Relaxed structures: LaZnAl2Si

In LaZnAl2Si, every Al atom was replaced by Ge or Sn. Each began in the structure of LaZnAl2Si, and the atoms and the lattice relaxed within its symmetry.

LaZnGe2Si (I4mm), relaxed in PBEsol:
{"group": "I4mm", "cell": {"a": 4.65, "c": 9.082}, "sites": [["Ge", "4b", 0, 0.5, 0.2585], ["La", "2a", 0, 0, 0.0083], ["Si", "2a", 0, 0, 0.3714], ["Zn", "2a", 0, 0, 0.6358]]}

LaZnGe2Si (I4mm), relaxed in r2SCAN+SOC:
{"group": "I4mm", "cell": {"a": 4.695, "c": 9.167}, "sites": [["Ge", "4b", 0, 0.5, 0.259], ["La", "2a", 0, 0, 0.0081], ["Si", "2a", 0, 0, 0.3705], ["Zn", "2a", 0, 0, 0.6358]]}

LaZnSn2Si (I4mm), unstable to distortion according to a learned potential, relaxed in PBEsol:
{"group": "I4mm", "cell": {"a": 4.977, "c": 9.419}, "sites": [["La", "2a", 0, 0, 0.0086], ["Si", "2a", 0, 0, 0.3779], ["Sn", "4b", 0, 0.5, 0.2574], ["Zn", "2a", 0, 0, 0.631]]}

LaZnSn2Si (I4mm), unstable to distortion according to a learned potential, relaxed in r2SCAN+SOC:
{"group": "I4mm", "cell": {"a": 5.027, "c": 9.514}, "sites": [["La", "2a", 0, 0, 0.0084], ["Si", "2a", 0, 0, 0.3774], ["Sn", "4b", 0, 0.5, 0.2579], ["Zn", "2a", 0, 0, 0.6308]]}

LaZnSn2Si (I4mm), held on the lattice of LaZnAl2Si, relaxed in r2SCAN:
{"group": "I4mm", "cell": {"a": 4.256, "c": 10.707}, "sites": [["La", "2a", 0, 0, 0.9956], ["Si", "2a", 0, 0, 0.4103], ["Sn", "4b", 0, 0.5, 0.255], ["Zn", "2a", 0, 0, 0.6166]]}

LaZnSn2Si (I4mm), held on the lattice of LaZnAl2Si, relaxed in PBEsol:
{"group": "I4mm", "cell": {"a": 4.205, "c": 10.716}, "sites": [["La", "2a", 0, 0, 0.996], ["Si", "2a", 0, 0, 0.4109], ["Sn", "4b", 0, 0.5, 0.2551], ["Zn", "2a", 0, 0, 0.6154]]}

LaZnSn2Si (I4mm), held on the lattice of LaZnAl2Si, relaxed in r2SCAN+SOC:
{"group": "I4mm", "cell": {"a": 4.255, "c": 10.71}, "sites": [["La", "2a", 0, 0, 0.9955], ["Si", "2a", 0, 0, 0.4104], ["Sn", "4b", 0, 0.5, 0.2549], ["Zn", "2a", 0, 0, 0.6166]]}
